Relaxed surfaces of ZnV4SiGe2 (I4/mcm)

Miller indices refer to the conventional cell with roughly a = 9.6 Å, c = 4.8 Å. A slab's termination, or an adsorbate's site, needn't be the most stable one. Unless it was free, the lattice is the bulk crystal's, which may come from another functional.

A (001) slab (16 Ge, 8 Si, 32 V and 8 Zn atoms), relaxed in RPBE:
64
Lattice="9.6951 0 0 0 9.6951 0 0 0 24.1157" pbc="T T F"
Si 0 0 7.335
Zn 0 4.848 7.376
Zn 4.848 0 8.127
Ge 7.974 3.157 8.274
Ge 1.721 6.538 8.274
Ge 3.153 1.727 8.433
Ge 6.542 7.968 8.433
V 7.575 0.641 8.618
V 0.638 2.164 8.636
V 9.057 7.531 8.636
V 2.12 9.054 8.618
V 5.519 2.655 8.72
V 4.176 7.04 8.72
V 2.589 4.176 8.76
V 7.106 5.519 8.76
Si 4.848 4.848 9.457
Si 0 0 9.692
Zn 0 4.848 9.817
V 2.073 0.724 10.831
Ge 6.459 1.581 10.805
V 4.144 2.788 10.834
V 5.551 6.907 10.834
Ge 3.237 8.114 10.805
V 7.622 8.971 10.831
V 8.964 2.092 10.869
V 6.934 4.136 10.864
V 2.762 5.559 10.864
V 0.731 7.603 10.869
Ge 1.586 3.239 10.99
Ge 8.109 6.456 10.99
Zn 4.848 0 11.74
Si 4.848 4.848 12.011
Si 0 0 12.105
Zn 0 4.848 12.376
Ge 3.262 1.609 13.126
Ge 6.433 8.087 13.126
V 5.578 2.755 13.247
V 4.117 6.94 13.247
V 7.609 0.711 13.251
V 0.703 2.059 13.282
Ge 8.084 3.266 13.311
V 2.775 4.124 13.285
V 6.92 5.571 13.285
Ge 1.611 6.429 13.311
V 8.992 7.636 13.282
V 2.086 8.984 13.251
Zn 4.848 0 14.299
Si 4.848 4.848 14.424
Si 0 0 14.658
V 2.259 0.672 15.355
V 9.024 2.193 15.396
V 0.671 7.502 15.396
V 7.436 9.023 15.355
V 4.21 2.683 15.479
V 6.968 4.206 15.497
V 2.728 5.489 15.497
V 5.485 7.012 15.479
Ge 1.695 3.121 15.683
Ge 8 6.574 15.683
Ge 6.568 1.691 15.842
Ge 3.127 8.004 15.842
Zn 0 4.848 15.989
Zn 4.848 0 16.74
Si 4.848 4.848 16.781

A (001) slab with H added as an adsorbate (16 Ge, 1 H, 8 Si, 32 V and 8 Zn atoms), relaxed in RPBE with the first 46 atoms held:
65
Lattice="9.6951 0 0 0 9.6951 0 0 0 24.1157" pbc="T T F"
Si 0 0 6.085
Zn 0 4.848 6.126
Zn 4.848 0 6.877
Ge 7.974 3.157 7.024
Ge 1.721 6.538 7.024
Ge 3.153 1.727 7.183
Ge 6.542 7.968 7.183
V 7.575 0.641 7.368
V 0.638 2.164 7.386
V 9.057 7.531 7.386
V 2.12 9.054 7.368
V 5.519 2.655 7.47
V 2.589 4.176 7.51
V 7.106 5.519 7.51
V 4.176 7.04 7.47
Si 4.848 4.848 8.207
Si 0 0 8.442
Zn 0 4.848 8.567
V 2.073 0.724 9.581
Ge 6.459 1.581 9.555
V 8.964 2.092 9.619
V 4.144 2.788 9.584
V 6.934 4.136 9.614
V 2.762 5.559 9.614
V 5.551 6.907 9.584
V 0.731 7.603 9.619
Ge 3.237 8.114 9.555
V 7.622 8.971 9.581
Ge 1.586 3.239 9.74
Ge 8.109 6.456 9.74
Zn 4.848 0 10.49
Si 4.848 4.848 10.761
Si 0 0 10.855
Zn 0 4.848 11.126
Ge 3.262 1.609 11.876
Ge 6.433 8.087 11.876
V 7.609 0.711 12.001
V 0.703 2.059 12.032
V 5.578 2.755 11.997
V 2.775 4.124 12.035
V 6.92 5.571 12.035
V 4.117 6.94 11.997
V 8.992 7.636 12.032
V 2.086 8.984 12.001
Ge 8.084 3.266 12.061
Ge 1.611 6.429 12.061
Zn 4.849 0.002 13.092
Si 4.844 4.845 13.169
Si 0.008 0.006 13.398
V 9.009 2.187 14.146
V 0.676 7.513 14.145
V 7.465 9.025 14.114
V 2.262 0.694 14.152
V 6.954 4.197 14.243
V 2.723 5.497 14.233
V 5.488 6.988 14.244
V 4.18 2.683 14.266
Ge 1.658 3.16 14.367
Ge 8 6.569 14.421
Ge 6.548 1.681 14.579
Ge 3.137 8.013 14.586
Zn 9.677 4.859 14.777
H 3.616 1.25 15.275
Si 4.833 4.841 15.536
Zn 5.202 9.321 15.624

A (001) slab with N added as an adsorbate (16 Ge, 1 N, 8 Si, 32 V and 8 Zn atoms), relaxed in RPBE with the first 46 atoms held:
65
Lattice="9.6951 0 0 0 9.6951 0 0 0 24.1157" pbc="T T F"
Si 0 0 6.085
Zn 0 4.848 6.126
Zn 4.848 0 6.877
Ge 7.974 3.157 7.024
Ge 1.721 6.538 7.024
Ge 3.153 1.727 7.183
Ge 6.542 7.968 7.183
V 7.575 0.641 7.368
V 0.638 2.164 7.386
V 9.057 7.531 7.386
V 2.12 9.054 7.368
V 5.519 2.655 7.47
V 2.589 4.176 7.51
V 7.106 5.519 7.51
V 4.176 7.04 7.47
Si 4.848 4.848 8.207
Si 0 0 8.442
Zn 0 4.848 8.567
V 2.073 0.724 9.581
Ge 6.459 1.581 9.555
V 8.964 2.092 9.619
V 4.144 2.788 9.584
V 6.934 4.136 9.614
V 2.762 5.559 9.614
V 5.551 6.907 9.584
V 0.731 7.603 9.619
Ge 3.237 8.114 9.555
V 7.622 8.971 9.581
Ge 1.586 3.239 9.74
Ge 8.109 6.456 9.74
Zn 4.848 0 10.49
Si 4.848 4.848 10.761
Si 0 0 10.855
Zn 0 4.848 11.126
Ge 3.262 1.609 11.876
Ge 6.433 8.087 11.876
V 7.609 0.711 12.001
V 0.703 2.059 12.032
V 5.578 2.755 11.997
V 2.775 4.124 12.035
V 6.92 5.571 12.035
V 4.117 6.94 11.997
V 8.992 7.636 12.032
V 2.086 8.984 12.001
Ge 8.084 3.266 12.061
Ge 1.611 6.429 12.061
Zn 4.955 0.079 13.142
Si 4.836 4.854 13.167
Si 0.013 0.001 13.386
V 2.223 0.698 14.122
V 7.491 9.051 14.079
V 9.012 2.196 14.152
V 6.96 4.209 14.239
V 5.478 6.985 14.182
V 4.179 2.758 14.268
Ge 1.665 3.142 14.328
Ge 7.977 6.565 14.327
V 0.708 7.484 14.309
V 2.719 5.554 14.392
Ge 3.29 8.159 14.426
Ge 6.553 1.685 14.631
Zn 9.53 4.723 15.094
N 1.329 6.152 15.387
Si 4.875 4.862 15.551
Zn 4.447 0.501 15.662
